Relaxed surfaces of Fe6SnSi (P4/mmm)

Miller indices refer to the conventional cell with roughly a = 4.0 Å, c = 6.0 Å. A slab's termination, or an adsorbate's site, needn't be the most stable one. Unless it was free, the lattice is the bulk crystal's, which may come from another functional.

A (112) slab (30 Fe, 5 Si and 5 Sn atoms, net moment 68.4 μB), relaxed in RPBE:
40
Lattice="5.7292 0 0 0 8.4433 0 0 0 22.8914" pbc="T T F"
Sn 0 2.139 6.798
Si 0 6.226 7.225
Fe 2.865 6.332 7.194
Fe 1.277 8.283 7.317
Fe 4.452 8.283 7.317
Fe 2.865 2.267 7.357
Fe 1.46 4.314 7.364
Fe 4.269 4.314 7.364
Fe 1.45 6.559 9.203
Fe 4.279 6.559 9.203
Fe 0 4.556 9.348
Sn 2.865 0.352 9.377
Fe 1.382 2.539 9.365
Fe 4.348 2.539 9.365
Si 2.865 4.515 9.359
Fe 0 0.408 9.463
Fe 1.438 4.619 11.317
Fe 4.291 4.619 11.317
Si 0 2.612 11.446
Fe 2.865 2.612 11.446
Sn 0 6.834 11.446
Fe 2.865 6.834 11.446
Fe 1.438 0.605 11.575
Fe 4.291 0.605 11.575
Fe 0 4.816 13.428
Fe 0 0.668 13.544
Si 2.865 0.709 13.532
Fe 1.382 2.685 13.527
Fe 4.348 2.685 13.527
Sn 2.865 4.872 13.515
Fe 1.45 7.108 13.688
Fe 4.279 7.108 13.688
Fe 1.46 0.91 15.528
Fe 4.269 0.91 15.528
Fe 2.865 2.957 15.535
Fe 1.277 5.385 15.574
Fe 4.452 5.385 15.574
Fe 2.865 7.335 15.697
Si 0 7.442 15.666
Sn 0 3.085 16.093

A (112) slab with O added as an adsorbate (60 Fe, 1 O, 10 Si and 10 Sn atoms, net moment 135.8 μB), relaxed in RPBE with the first 44 atoms held:
81
Lattice="5.7292 8.4433 0 -5.7292 8.4433 0 0 0 22.8914" pbc="T T F"
Sn 0 2.139 5.548
Sn 0 10.582 5.548
Fe -2.865 6.332 5.944
Fe 2.865 6.332 5.944
Si 0 6.226 5.975
Si 0 14.669 5.975
Fe -1.46 4.314 6.114
Fe 1.46 4.314 6.114
Fe -4.452 8.283 6.067
Fe -1.277 8.283 6.067
Fe 1.277 8.283 6.067
Fe 4.452 8.283 6.067
Fe -2.865 10.71 6.107
Fe 2.865 10.71 6.107
Fe -1.46 12.757 6.114
Fe 1.46 12.757 6.114
Fe -4.279 6.559 7.953
Fe -1.45 6.559 7.953
Fe 1.45 6.559 7.953
Fe 4.279 6.559 7.953
Fe -1.382 2.539 8.115
Fe 1.382 2.539 8.115
Si -2.865 4.515 8.109
Si 2.865 4.515 8.109
Fe 0 4.556 8.098
Sn -2.865 8.795 8.127
Sn 2.865 8.795 8.127
Fe -1.382 10.982 8.115
Fe 1.382 10.982 8.115
Fe 0 12.999 8.098
Fe 0 0.408 8.213
Fe 0 8.852 8.213
Fe -1.438 4.619 10.067
Fe 1.438 4.619 10.067
Fe -1.438 13.063 10.067
Fe 1.438 13.063 10.067
Si 0 2.612 10.196
Fe -2.865 6.834 10.196
Sn 0 6.834 10.196
Fe 2.865 6.834 10.196
Fe -2.865 11.055 10.196
Si 0 11.055 10.196
Fe 2.865 11.055 10.196
Sn 0 15.277 10.196
Fe -4.291 9.049 10.321
Fe -1.439 9.049 10.321
Fe 1.441 9.055 10.318
Fe 4.288 9.055 10.318
Fe 0.022 4.839 12.233
Fe -0.022 13.283 12.233
Fe -0.007 0.644 12.291
Fe -1.376 2.676 12.265
Fe 1.369 2.664 12.265
Sn 2.865 4.838 12.283
Sn -2.865 4.861 12.273
Si -2.865 9.139 12.278
Fe 0.007 9.088 12.291
Si 2.865 9.132 12.3
Fe -1.369 11.107 12.265
Fe 1.376 11.12 12.265
Fe -4.265 7.102 12.402
Fe -1.464 7.102 12.402
Fe 1.482 7.093 12.383
Fe 4.247 7.093 12.383
Fe -2.865 11.223 14.244
Fe -1.258 5.293 14.336
Si 0.023 7.317 14.316
Fe -4.278 9.23 14.284
Fe -1.451 9.23 14.284
Fe 1.446 9.273 14.288
Fe 4.283 9.273 14.288
Fe 2.865 11.339 14.256
Fe 1.258 13.736 14.336
Si -0.023 15.76 14.316
Fe -2.865 7.208 14.417
Fe 2.865 7.327 14.406
Fe 1.344 5.234 14.526
Fe -1.344 13.677 14.526
Sn -0.013 2.975 14.827
Sn 0.013 11.419 14.827
O 2.864 5.734 15.536

A (112) slab (60 Fe, 10 Si and 10 Sn atoms, net moment 135.5 μB), relaxed in RPBE with the first 44 atoms held:
80
Lattice="5.7292 8.4433 0 -5.7292 8.4433 0 0 0 22.8914" pbc="T T F"
Sn 0 2.139 5.548
Sn 0 10.582 5.548
Fe -2.865 6.332 5.944
Fe 2.865 6.332 5.944
Si 0 6.226 5.975
Si 0 14.669 5.975
Fe -1.46 4.314 6.114
Fe 1.46 4.314 6.114
Fe -4.452 8.283 6.067
Fe -1.277 8.283 6.067
Fe 1.277 8.283 6.067
Fe 4.452 8.283 6.067
Fe -2.865 10.71 6.107
Fe 2.865 10.71 6.107
Fe -1.46 12.757 6.114
Fe 1.46 12.757 6.114
Fe -4.279 6.559 7.953
Fe -1.45 6.559 7.953
Fe 1.45 6.559 7.953
Fe 4.279 6.559 7.953
Fe -1.382 2.539 8.115
Fe 1.382 2.539 8.115
Si -2.865 4.515 8.109
Si 2.865 4.515 8.109
Fe 0 4.556 8.098
Sn -2.865 8.795 8.127
Sn 2.865 8.795 8.127
Fe -1.382 10.982 8.115
Fe 1.382 10.982 8.115
Fe 0 12.999 8.098
Fe 0 0.408 8.213
Fe 0 8.852 8.213
Fe -1.438 4.619 10.067
Fe 1.438 4.619 10.067
Fe -1.438 13.063 10.067
Fe 1.438 13.063 10.067
Si 0 2.612 10.196
Fe -2.865 6.834 10.196
Sn 0 6.834 10.196
Fe 2.865 6.834 10.196
Fe -2.865 11.055 10.196
Si 0 11.055 10.196
Fe 2.865 11.055 10.196
Sn 0 15.277 10.196
Fe -4.292 9.047 10.323
Fe -1.438 9.047 10.323
Fe 1.437 9.048 10.321
Fe 4.293 9.048 10.321
Fe 0.002 4.806 12.173
Fe -0.002 13.249 12.173
Fe -0.002 0.662 12.292
Fe -1.385 2.678 12.275
Fe 1.382 2.675 12.275
Sn -2.865 4.868 12.264
Sn 2.865 4.863 12.26
Si -2.865 9.143 12.278
Fe 0.002 9.105 12.292
Si 2.865 9.142 12.272
Fe -1.382 11.119 12.275
Fe 1.385 11.122 12.275
Fe -4.28 7.102 12.437
Fe -1.449 7.102 12.437
Fe 1.451 7.1 12.432
Fe 4.278 7.1 12.432
Fe -1.265 5.378 14.317
Fe 1.285 5.368 14.324
Fe -4.269 9.338 14.274
Fe -1.46 9.338 14.274
Fe 1.465 9.346 14.271
Fe 4.264 9.346 14.271
Fe -2.865 11.388 14.279
Fe 2.865 11.398 14.283
Fe -1.285 13.811 14.324
Fe 1.265 13.822 14.317
Fe -2.865 7.319 14.444
Fe 2.865 7.321 14.435
Si 0.012 7.434 14.408
Si -0.012 15.877 14.408
Sn 0.001 3.071 14.837
Sn -0.001 11.514 14.837
